Relaxed structures from a DFT study of B at the Σ11 (113)[1-10] symmetric tilt grain boundary in bcc Mo

They can include metastable forms and reference structures, such as a clean host or a free molecule. Learned potentials proposed many of the starting structures, and made any amorphous part.

A slab (Mo167), relaxed in r2SCAN with the first 24 atoms held:
167
Lattice="6.6838 7.3892 0 -6.6838 7.3892 0 0 0 38.97" pbc="T T F"
Mo -5.569 8.437 18.043
Mo -1.113 8.437 18.043
Mo 3.343 8.437 18.043
Mo 1.115 3.625 18.766
Mo -1.113 11.015 18.766
Mo 3.343 11.015 18.766
Mo -3.341 6.361 18.899
Mo 1.115 6.361 18.899
Mo 5.571 6.361 18.899
Mo -1.113 4.411 20.211
Mo 3.343 4.411 20.211
Mo -5.569 7.198 20.186
Mo -1.113 7.197 20.186
Mo 3.343 7.198 20.186
Mo 1.115 11.8 20.211
Mo -1.113 1.77 20.384
Mo -3.341 9.159 20.384
Mo 1.115 9.159 20.384
Mo -3.341 6.44 21.475
Mo 1.115 6.44 21.475
Mo 5.571 6.44 21.475
Mo -3.341 3.725 21.682
Mo 1.115 3.724 21.682
Mo -1.113 11.114 21.682
Mo 1.132 7.742 6.521
Mo 5.559 7.74 6.521
Mo -1.109 2.897 6.936
Mo 1.116 10.285 6.934
Mo -3.34 10.414 6.965
Mo -1.113 5.636 7.383
Mo 3.345 5.561 7.363
Mo 1.121 13.022 7.384
Mo 3.346 8.352 7.703
Mo -5.613 8.295 7.769
Mo -1.062 8.293 7.767
Mo 1.129 3.625 8.17
Mo -1.12 11.014 8.17
Mo 3.347 10.998 8.152
Mo -3.337 6.337 8.607
Mo 1.134 6.336 8.614
Mo 5.558 6.336 8.613
Mo -3.337 9.043 9.086
Mo -1.1 1.685 9.154
Mo 1.111 9.075 9.154
Mo -1.103 4.373 9.598
Mo 3.347 4.365 9.642
Mo 1.113 11.762 9.597
Mo -5.567 7.047 10.094
Mo -1.107 7.047 10.093
Mo 3.346 7.042 10.103
Mo 1.127 2.327 10.561
Mo -1.118 9.717 10.561
Mo 3.347 9.722 10.563
Mo -3.338 5.01 11.011
Mo 1.118 5.003 11.04
Mo -1.109 12.391 11.039
Mo -3.339 7.688 11.503
Mo 1.114 7.682 11.518
Mo 5.577 7.682 11.518
Mo -1.117 2.984 12.001
Mo -3.338 10.367 11.998
Mo 1.125 10.372 12.002
Mo -1.118 5.667 12.46
Mo 3.345 5.669 12.474
Mo 1.124 13.057 12.46
Mo -5.57 8.361 12.943
Mo -1.106 8.36 12.943
Mo 3.346 8.357 12.947
Mo 1.118 3.654 13.403
Mo -1.111 11.043 13.403
Mo 3.346 11.042 13.413
Mo -3.338 6.338 13.872
Mo 1.117 6.344 13.883
Mo 5.574 6.343 13.883
Mo -1.11 1.652 14.369
Mo -3.338 9.038 14.363
Mo 1.115 9.041 14.369
Mo -1.111 4.321 14.835
Mo 3.344 4.321 14.838
Mo 1.116 11.71 14.835
Mo -5.567 6.999 15.294
Mo -1.111 6.999 15.294
Mo 3.344 7.002 15.296
Mo 1.118 2.324 15.81
Mo -1.112 9.713 15.809
Mo 3.345 9.715 15.808
Mo -3.34 4.946 16.248
Mo 1.116 4.943 16.245
Mo -1.113 12.333 16.245
Mo -3.34 7.697 16.69
Mo 1.115 7.699 16.695
Mo 5.572 7.699 16.694
Mo -1.114 2.979 17.334
Mo -3.341 10.367 17.332
Mo 1.115 10.368 17.333
Mo -1.113 5.626 17.639
Mo 3.344 5.626 17.64
Mo 1.116 13.015 17.639
Mo -5.568 8.526 22.313
Mo -1.112 8.526 22.313
Mo 3.343 8.526 22.313
Mo -1.113 5.726 22.773
Mo 3.342 5.726 22.774
Mo 1.114 13.115 22.773
Mo -1.113 3.086 23.094
Mo -3.341 10.475 23.094
Mo 1.115 10.476 23.094
Mo -3.341 7.81 23.677
Mo 1.115 7.811 23.677
Mo 5.571 7.81 23.677
Mo -3.341 5.067 24.159
Mo 1.115 5.067 24.159
Mo -1.113 12.456 24.159
Mo 1.116 2.425 24.593
Mo -1.112 9.814 24.593
Mo 3.344 9.814 24.593
Mo -5.569 7.11 25.101
Mo -1.113 7.11 25.1
Mo 3.343 7.11 25.101
Mo -1.114 4.417 25.574
Mo 3.342 4.417 25.574
Mo 1.114 11.806 25.574
Mo -1.113 1.755 26.015
Mo -3.341 9.144 26.015
Mo 1.115 9.144 26.015
Mo -3.341 6.446 26.493
Mo 1.115 6.446 26.493
Mo 5.571 6.446 26.493
Mo -3.341 3.762 26.973
Mo 1.115 3.762 26.973
Mo -1.113 11.151 26.973
Mo -5.569 8.455 27.46
Mo -1.113 8.455 27.46
Mo 3.343 8.455 27.46
Mo -1.113 5.776 27.945
Mo 3.343 5.775 27.945
Mo 1.115 13.165 27.945
Mo -1.113 3.101 28.415
Mo -3.341 10.49 28.415
Mo 1.115 10.49 28.415
Mo -3.34 7.824 28.869
Mo 1.116 7.824 28.869
Mo 5.572 7.824 28.869
Mo -3.341 5.151 29.365
Mo 1.115 5.151 29.365
Mo -1.113 12.54 29.365
Mo 1.115 2.469 29.817
Mo -1.113 9.858 29.817
Mo 3.343 9.858 29.817
Mo -5.57 7.127 30.364
Mo -1.114 7.127 30.364
Mo 3.342 7.127 30.364
Mo -1.114 4.399 30.817
Mo 3.342 4.399 30.818
Mo 1.114 11.788 30.817
Mo -1.114 1.714 31.27
Mo -3.342 9.103 31.27
Mo 1.114 9.103 31.27
Mo -3.342 6.383 31.606
Mo 1.114 6.383 31.606
Mo 5.57 6.383 31.606
Mo 1.113 3.682 32.037
Mo -1.115 11.071 32.037
Mo 3.341 11.071 32.037
Mo -5.571 8.508 32.46
Mo -1.115 8.508 32.46
Mo 3.341 8.508 32.46

A slab (Mo168), relaxed in r2SCAN with the first 24 atoms held:
168
Lattice="6.6838 7.3892 0 -6.6838 7.3892 0 0 0 38.97" pbc="T T F"
Mo -5.569 8.437 18.043
Mo -1.113 8.437 18.043
Mo 3.343 8.437 18.043
Mo 1.115 3.625 18.766
Mo -1.113 11.015 18.766
Mo 3.343 11.015 18.766
Mo -3.341 6.361 18.899
Mo 1.115 6.361 18.899
Mo 5.571 6.361 18.899
Mo -1.113 4.411 20.211
Mo 3.343 4.411 20.211
Mo -5.569 7.198 20.186
Mo -1.113 7.197 20.186
Mo 3.343 7.198 20.186
Mo 1.115 11.8 20.211
Mo -1.113 1.77 20.384
Mo -3.341 9.159 20.384
Mo 1.115 9.159 20.384
Mo -3.341 6.44 21.475
Mo 1.115 6.44 21.475
Mo 5.571 6.44 21.475
Mo -3.341 3.725 21.682
Mo 1.115 3.724 21.682
Mo -1.113 11.114 21.682
Mo -3.343 7.727 6.513
Mo 1.113 7.727 6.513
Mo 5.569 7.727 6.513
Mo -1.115 2.9 6.933
Mo -3.343 10.29 6.933
Mo 1.113 10.29 6.933
Mo -1.114 5.599 7.367
Mo 3.342 5.599 7.367
Mo 1.114 12.989 7.367
Mo -5.57 8.326 7.7
Mo -1.114 8.326 7.7
Mo 3.342 8.326 7.7
Mo 1.115 3.62 8.157
Mo -1.113 11.009 8.157
Mo 3.343 11.009 8.157
Mo -3.341 6.35 8.605
Mo 1.115 6.35 8.605
Mo 5.571 6.35 8.605
Mo -1.112 1.691 9.157
Mo -3.34 9.08 9.157
Mo 1.116 9.08 9.157
Mo -1.112 4.372 9.605
Mo 3.344 4.371 9.605
Mo 1.116 11.761 9.605
Mo -5.568 7.043 10.103
Mo -1.113 7.043 10.103
Mo 3.343 7.043 10.103
Mo 1.115 2.324 10.552
Mo -1.112 9.713 10.552
Mo 3.343 9.713 10.552
Mo -3.341 4.998 11.035
Mo 1.115 4.998 11.035
Mo -1.113 12.388 11.035
Mo -3.341 7.679 11.515
Mo 1.115 7.679 11.515
Mo 5.57 7.679 11.515
Mo -1.113 2.984 12.008
Mo -3.341 10.373 12.008
Mo 1.115 10.373 12.008
Mo -1.113 5.663 12.465
Mo 3.342 5.663 12.465
Mo 1.114 13.052 12.465
Mo -5.568 8.359 12.944
Mo -1.112 8.359 12.944
Mo 3.343 8.359 12.944
Mo 1.115 3.649 13.401
Mo -1.113 11.039 13.401
Mo 3.343 11.039 13.401
Mo -3.341 6.343 13.88
Mo 1.115 6.343 13.88
Mo 5.571 6.343 13.88
Mo -1.113 1.651 14.369
Mo -3.341 9.04 14.369
Mo 1.115 9.04 14.369
Mo -1.113 4.321 14.842
Mo 3.343 4.321 14.842
Mo 1.115 11.711 14.842
Mo -5.569 6.999 15.294
Mo -1.113 6.999 15.294
Mo 3.343 6.999 15.294
Mo 1.115 2.323 15.811
Mo -1.113 9.712 15.811
Mo 3.343 9.712 15.811
Mo -3.342 4.943 16.244
Mo 1.114 4.943 16.244
Mo -1.113 12.332 16.244
Mo -3.341 7.696 16.695
Mo 1.115 7.697 16.695
Mo 5.57 7.696 16.695
Mo -1.114 2.978 17.334
Mo -3.342 10.368 17.334
Mo 1.114 10.368 17.334
Mo -1.113 5.626 17.643
Mo 3.343 5.626 17.643
Mo 1.115 13.016 17.643
Mo -5.568 8.526 22.312
Mo -1.112 8.527 22.312
Mo 3.344 8.527 22.312
Mo -1.114 5.727 22.774
Mo 3.342 5.727 22.774
Mo 1.114 13.116 22.774
Mo -1.113 3.087 23.093
Mo -3.341 10.476 23.093
Mo 1.115 10.477 23.093
Mo -3.341 7.812 23.676
Mo 1.115 7.812 23.676
Mo 5.571 7.812 23.676
Mo -3.341 5.069 24.159
Mo 1.115 5.069 24.158
Mo -1.113 12.458 24.159
Mo 1.116 2.426 24.593
Mo -1.112 9.816 24.593
Mo 3.344 9.816 24.593
Mo -5.568 7.112 25.1
Mo -1.113 7.112 25.1
Mo 3.343 7.112 25.1
Mo -1.114 4.42 25.574
Mo 3.342 4.419 25.574
Mo 1.114 11.809 25.574
Mo -1.112 1.757 26.014
Mo -3.34 9.146 26.014
Mo 1.116 9.146 26.014
Mo -3.341 6.449 26.492
Mo 1.115 6.449 26.492
Mo 5.571 6.449 26.492
Mo -3.341 3.765 26.972
Mo 1.115 3.765 26.972
Mo -1.113 11.154 26.972
Mo -5.569 8.458 27.459
Mo -1.113 8.458 27.459
Mo 3.343 8.458 27.459
Mo -1.112 5.779 27.945
Mo 3.343 5.779 27.945
Mo 1.115 13.168 27.945
Mo -1.113 3.104 28.414
Mo -3.34 10.493 28.414
Mo 1.115 10.493 28.414
Mo -3.34 7.827 28.868
Mo 1.116 7.828 28.868
Mo 5.572 7.827 28.868
Mo -3.341 5.155 29.364
Mo 1.116 5.155 29.364
Mo -1.112 12.544 29.364
Mo 1.115 2.473 29.815
Mo -1.113 9.862 29.816
Mo 3.343 9.862 29.816
Mo -5.569 7.131 30.363
Mo -1.114 7.131 30.364
Mo 3.342 7.131 30.364
Mo -1.114 4.403 30.817
Mo 3.342 4.403 30.817
Mo 1.114 11.793 30.817
Mo -1.114 1.718 31.27
Mo -3.341 9.108 31.269
Mo 1.114 9.108 31.269
Mo -3.341 6.386 31.605
Mo 1.115 6.386 31.605
Mo 5.57 6.386 31.605
Mo 1.114 3.685 32.036
Mo -1.114 11.075 32.036
Mo 3.342 11.075 32.036
Mo -5.571 8.512 32.459
Mo -1.116 8.512 32.459
Mo 3.342 8.512 32.459
